Relaxed structures from a DFT study of As on Ge's site next to As on Ge's site in Ge (Fd-3m); at the measured lattice

They can include metastable forms, forms that only their symmetry keeps from distorting, and reference structures, such as a clean host or a free molecule. Many lattices were held, and may come from another functional. Learned potentials proposed many of the starting structures, and made any amorphous part.

A supercell with the defect (2 As and 214 Ge atoms), relaxed in r2SCAN:
216
Lattice="-16.9712 0.0001 0 -0.0001 16.9732 0 0 0 -16.9735" pbc="T T T"
Ge -16.263 0.714 -16.27
Ge -10.604 0.71 -16.265
Ge -4.95 0.703 -16.268
Ge -13.436 3.541 -16.265
Ge -7.783 3.532 -16.259
Ge -2.126 3.538 -16.258
Ge -16.261 6.381 -16.257
Ge -10.611 6.365 -16.268
Ge -4.948 6.367 -16.263
Ge -13.438 9.196 -16.264
Ge -7.776 9.189 -16.258
Ge -2.119 9.196 -16.272
Ge -16.255 12.032 -16.283
Ge -10.601 12.024 -16.27
Ge -4.934 12.025 -16.257
Ge -2.12 14.849 -16.264
Ge -13.431 14.856 -16.271
Ge -7.774 14.851 -16.265
Ge -12.018 2.13 -14.854
Ge -6.361 2.115 -14.855
Ge -0.704 2.126 -14.853
Ge -14.849 4.959 -14.852
Ge -9.2 4.953 -14.855
Ge -12.018 7.786 -14.855
Ge -14.838 10.633 -14.864
Ge -9.189 10.611 -14.853
Ge -12.008 13.446 -14.86
Ge -6.356 13.437 -14.852
Ge -0.682 13.449 -14.864
Ge -14.841 16.28 -14.86
Ge -9.185 16.269 -14.854
Ge -3.529 16.269 -14.855
Ge -3.538 4.957 -14.843
Ge -6.357 7.777 -14.844
Ge -0.693 7.814 -14.842
Ge -3.502 10.622 -14.842
Ge -13.431 0.714 -13.438
Ge -7.772 0.7 -13.431
Ge -2.121 0.711 -13.437
Ge -16.263 3.538 -13.438
Ge -10.615 3.542 -13.431
Ge -4.96 3.53 -13.436
Ge -13.445 6.381 -13.44
Ge -7.785 6.354 -13.436
Ge -2.096 6.367 -13.446
Ge -10.603 9.194 -13.437
Ge -4.947 9.219 -13.446
Ge -16.269 9.268 -13.432
Ge -13.419 12.032 -13.447
Ge -7.776 12.023 -13.438
Ge -2.048 12.018 -13.433
Ge -4.934 14.842 -13.44
Ge -16.254 14.868 -13.447
Ge -10.6 14.855 -13.439
Ge -3.594 7.721 -12.075
Ge -14.848 2.126 -12.025
Ge -9.21 2.105 -12.023
Ge -3.538 2.123 -12.024
Ge -6.412 4.902 -12.026
Ge -0.711 4.94 -12.019
Ge -12.034 4.961 -12.021
Ge -14.86 7.814 -12.036
Ge -9.192 7.777 -12.024
Ge -12.015 10.613 -12.027
Ge -6.375 10.604 -12.019
Ge -14.838 13.449 -12.048
Ge -9.189 13.438 -12.025
Ge -3.502 13.427 -12.036
Ge -12.026 16.261 -12.028
Ge -6.354 16.253 -12.021
Ge -0.703 16.272 -12.027
As -0.812 10.503 -11.917
Ge -16.269 12.018 -10.682
Ge -16.264 0.711 -10.609
Ge -10.62 0.695 -10.607
Ge -4.952 0.705 -10.607
Ge -13.444 3.538 -10.604
Ge -7.811 3.504 -10.601
Ge -2.133 3.533 -10.597
Ge -5.001 6.314 -10.631
Ge -16.255 6.367 -10.634
Ge -10.609 6.362 -10.607
Ge -13.43 9.196 -10.61
Ge -7.782 9.183 -10.597
Ge -10.603 12.023 -10.609
Ge -4.948 12.032 -10.634
Ge -13.438 14.849 -10.61
Ge -7.776 14.843 -10.604
Ge -2.119 14.857 -10.61
As -2.805 8.51 -9.925
Ge -12.023 2.123 -9.196
Ge -6.369 2.115 -9.191
Ge -0.706 2.123 -9.191
Ge -9.199 4.946 -9.19
Ge -14.858 4.957 -9.191
Ge -3.539 4.96 -9.19
Ge -12.018 7.781 -9.195
Ge -6.355 7.776 -9.19
Ge -14.86 10.622 -9.228
Ge -9.192 10.609 -9.191
Ge -12.018 13.441 -9.2
Ge -6.358 13.429 -9.192
Ge -0.694 13.427 -9.228
Ge -14.846 16.269 -9.2
Ge -9.191 16.265 -9.196
Ge -3.534 16.269 -9.195
Ge -0.655 7.72 -9.135
Ge -3.594 10.66 -9.136
Ge -13.434 0.704 -7.78
Ge -7.781 0.7 -7.774
Ge -2.122 0.705 -7.777
Ge -16.265 3.529 -7.769
Ge -10.615 3.533 -7.774
Ge -4.949 3.532 -7.78
Ge -13.438 6.367 -7.781
Ge -7.782 6.365 -7.78
Ge -16.255 9.219 -7.782
Ge -10.609 9.193 -7.777
Ge -13.445 12.026 -7.796
Ge -7.785 12.021 -7.769
Ge -2.096 12.032 -7.782
Ge -16.261 14.843 -7.796
Ge -4.948 14.848 -7.782
Ge -10.61 14.854 -7.78
Ge -2.099 6.313 -7.728
Ge -5.001 9.217 -7.728
Ge -14.847 2.114 -6.367
Ge -9.192 2.122 -6.365
Ge -3.539 2.115 -6.361
Ge -12.031 4.948 -6.363
Ge -6.362 4.952 -6.367
Ge -14.858 7.777 -6.371
Ge -9.199 7.776 -6.361
Ge -3.539 7.775 -6.374
Ge -12.034 10.606 -6.375
Ge -0.711 10.604 -6.354
Ge -14.85 13.437 -6.373
Ge -9.2 13.44 -6.368
Ge -3.538 13.429 -6.372
Ge -12.019 16.268 -6.367
Ge -6.366 16.256 -6.363
Ge -0.709 16.253 -6.375
Ge -0.704 4.902 -6.317
Ge -6.413 10.611 -6.317
Ge -16.27 0.699 -4.957
Ge -7.778 3.537 -4.951
Ge -13.444 9.189 -4.953
Ge -16.263 12.023 -4.953
Ge -10.615 12.017 -4.957
Ge -2.126 14.843 -4.953
Ge -13.436 14.851 -4.955
Ge -10.607 0.707 -4.95
Ge -4.955 0.699 -4.948
Ge -13.443 3.531 -4.946
Ge -2.129 3.504 -4.918
Ge -16.265 6.354 -4.944
Ge -10.615 6.359 -4.948
Ge -4.95 6.365 -4.946
Ge -7.811 9.186 -4.918
Ge -2.133 9.182 -4.947
Ge -4.961 12.021 -4.944
Ge -7.783 14.844 -4.946
Ge -12.019 2.124 -3.538
Ge -6.364 2.122 -3.537
Ge -0.707 2.104 -3.519
Ge -3.539 4.946 -3.529
Ge -14.847 4.953 -3.529
Ge -9.192 4.95 -3.537
Ge -12.023 7.782 -3.537
Ge -6.369 7.776 -3.529
Ge -0.706 7.777 -3.537
Ge -14.848 10.611 -3.54
Ge -9.21 10.609 -3.519
Ge -3.538 10.609 -3.537
Ge -12.018 13.439 -3.544
Ge -6.362 13.44 -3.529
Ge -0.705 13.438 -3.54
Ge -14.848 16.269 -3.544
Ge -9.191 16.268 -3.538
Ge -3.533 16.264 -3.537
Ge -13.436 0.71 -2.124
Ge -7.779 0.707 -2.121
Ge -2.122 0.695 -2.109
Ge -16.27 3.542 -2.114
Ge -10.607 3.535 -2.121
Ge -4.955 3.533 -2.114
Ge -13.434 6.365 -2.118
Ge -7.781 6.359 -2.114
Ge -2.122 6.362 -2.119
Ge -16.264 9.194 -2.126
Ge -10.619 9.193 -2.109
Ge -4.952 9.193 -2.119
Ge -13.432 12.024 -2.128
Ge -7.772 12.016 -2.114
Ge -2.121 12.023 -2.126
Ge -16.263 14.855 -2.128
Ge -10.604 14.851 -2.124
Ge -4.95 14.853 -2.118
Ge -14.848 2.129 -0.71
Ge -9.191 2.124 -0.709
Ge -3.533 2.123 -0.706
Ge -6.366 4.948 -0.698
Ge -12.019 4.953 -0.709
Ge -0.709 4.961 -0.694
Ge -14.846 7.786 -0.71
Ge -9.191 7.782 -0.706
Ge -3.534 7.781 -0.71
Ge -12.026 10.614 -0.702
Ge -6.354 10.606 -0.694
Ge -0.703 10.613 -0.713
Ge -14.841 13.446 -0.721
Ge -9.185 13.439 -0.711
Ge -3.529 13.44 -0.711
Ge -12.015 16.272 -0.713
Ge -6.362 16.268 -0.709
Ge -0.702 16.261 -0.703
